Relaxed structures from a DFT study of the hcp Ru(0001) / 3.5 O atoms per nm² / fcc Rh(111) junction

They can include metastable forms and reference structures, such as a clean host or a free molecule. Learned potentials proposed many of the starting structures, and made any amorphous part.

One of the parted halves (ORh8Ru45), relaxed in r2SCAN with the first 18 atoms held:
54
Lattice="8.0879 0 0 -4.0439 7.0043 0 0 0 33" pbc="T T F"
Ru 0 1.557 6.5
Ru 2.696 1.557 6.5
Ru 5.392 1.557 6.5
Ru -1.348 3.891 6.5
Ru 1.348 3.891 6.5
Ru 4.044 3.891 6.5
Ru -2.696 6.226 6.5
Ru 0 6.226 6.5
Ru 2.696 6.226 6.5
Ru 0 0 8.635
Ru 2.696 0 8.635
Ru 5.392 0 8.635
Ru -1.348 2.335 8.635
Ru 1.348 2.335 8.635
Ru 4.044 2.335 8.635
Ru -2.696 4.67 8.635
Ru 0 4.67 8.635
Ru 2.696 4.67 8.635
Ru 0 1.556 10.764
Ru 2.696 1.553 10.768
Ru 5.392 1.556 10.764
Ru -1.348 3.898 10.766
Ru 1.346 3.892 10.775
Ru 4.047 3.892 10.775
Ru -2.693 6.225 10.768
Ru -0.003 6.225 10.768
Ru 2.696 6.228 10.779
Ru -0.001 0.007 12.916
Ru 2.696 0.004 12.942
Ru 5.393 0.007 12.916
Ru 1.341 2.332 12.903
Ru 4.052 2.332 12.904
Ru 6.74 2.331 12.915
Ru 0.001 4.666 12.927
Ru 2.696 4.672 12.906
Ru 5.391 4.666 12.927
Ru -0.03 1.58 15.014
Ru 2.696 1.566 15.03
Ru 5.422 1.58 15.014
Ru -1.348 3.849 15.008
Ru 1.359 3.881 15.015
Ru 4.034 3.881 15.015
Ru -2.694 6.23 15.018
Ru -0.002 6.23 15.018
Ru 2.696 6.225 15.019
Rh 5.434 0.048 17.109
Rh 8.046 0.048 17.109
Rh 1.346 2.305 17.102
Rh 4.047 2.304 17.102
Rh 2.696 4.665 17.126
Rh -2.663 4.67 17.156
Rh -0.032 4.67 17.156
Rh -1.348 6.991 17.213
O -1.348 5.415 18.48

One of the parted halves (ORh36), relaxed in r2SCAN with the first 18 atoms held:
37
Lattice="8.0879 0 0 -4.0439 7.0043 0 0 0 33" pbc="T T F"
Rh 0.001 0.002 23.804
Rh 2.697 0.002 23.804
Rh 5.393 0.002 23.804
Rh -1.347 2.336 23.804
Rh 1.349 2.336 23.804
Rh 4.045 2.336 23.804
Rh -2.695 4.671 23.804
Rh 0.001 4.671 23.804
Rh 2.697 4.671 23.804
Rh 0.001 1.558 25.994
Rh 2.697 1.558 25.994
Rh 5.393 1.558 25.994
Rh -1.347 3.893 25.994
Rh 1.349 3.893 25.994
Rh 4.045 3.893 25.994
Rh -2.695 6.228 25.994
Rh 0.001 6.228 25.994
Rh 2.697 6.228 25.994
O 0.001 0.003 18.228
Rh 0.001 1.588 19.414
Rh -2.671 6.207 19.414
Rh 2.673 6.207 19.415
Rh 2.737 1.572 19.503
Rh 5.353 1.572 19.503
Rh 4.045 3.844 19.503
Rh -1.353 3.884 19.502
Rh 1.355 3.884 19.502
Rh 0.001 6.23 19.504
Rh 0.001 3.103 21.643
Rh -1.352 5.446 21.641
Rh 1.354 5.447 21.641
Rh 1.346 0.774 21.668
Rh 4.045 0.772 21.663
Rh 6.744 0.774 21.668
Rh 2.694 3.112 21.661
Rh 5.397 3.112 21.661
Rh 4.045 5.447 21.668

One of the parted halves (O2Rh35, net moment 2.7 μB), relaxed in r2SCAN with the first 18 atoms held:
37
Lattice="8.0879 0 0 -4.0439 7.0043 0 0 0 33" pbc="T T F"
Rh 0.001 0.002 23.804
Rh 2.697 0.002 23.804
Rh 5.393 0.002 23.804
Rh -1.347 2.336 23.804
Rh 1.349 2.336 23.804
Rh 4.045 2.336 23.804
Rh -2.695 4.671 23.804
Rh 0.001 4.671 23.804
Rh 2.697 4.671 23.804
Rh 0.001 1.558 25.994
Rh 2.697 1.558 25.994
Rh 5.393 1.558 25.994
Rh -1.347 3.893 25.994
Rh 1.349 3.893 25.994
Rh 4.045 3.893 25.994
Rh -2.695 6.228 25.994
Rh 0.001 6.228 25.994
Rh 2.697 6.228 25.994
O 8.049 0.026 18.234
O 2.769 3.076 18.329
Rh 1.321 3.907 19.427
Rh -2.678 6.217 19.413
Rh 2.748 1.503 19.468
Rh -0.061 1.562 19.465
Rh -1.33 3.92 19.517
Rh 4.121 3.874 19.467
Rh -0.014 6.201 19.519
Rh 2.667 6.276 19.467
Rh 4.073 0.8 21.619
Rh 0.015 3.1 21.63
Rh 5.39 3.082 21.619
Rh 1.365 5.443 21.63
Rh 1.354 0.781 21.656
Rh 6.719 0.791 21.662
Rh 2.709 3.106 21.691
Rh 4.045 5.441 21.655
Rh -1.357 5.455 21.652
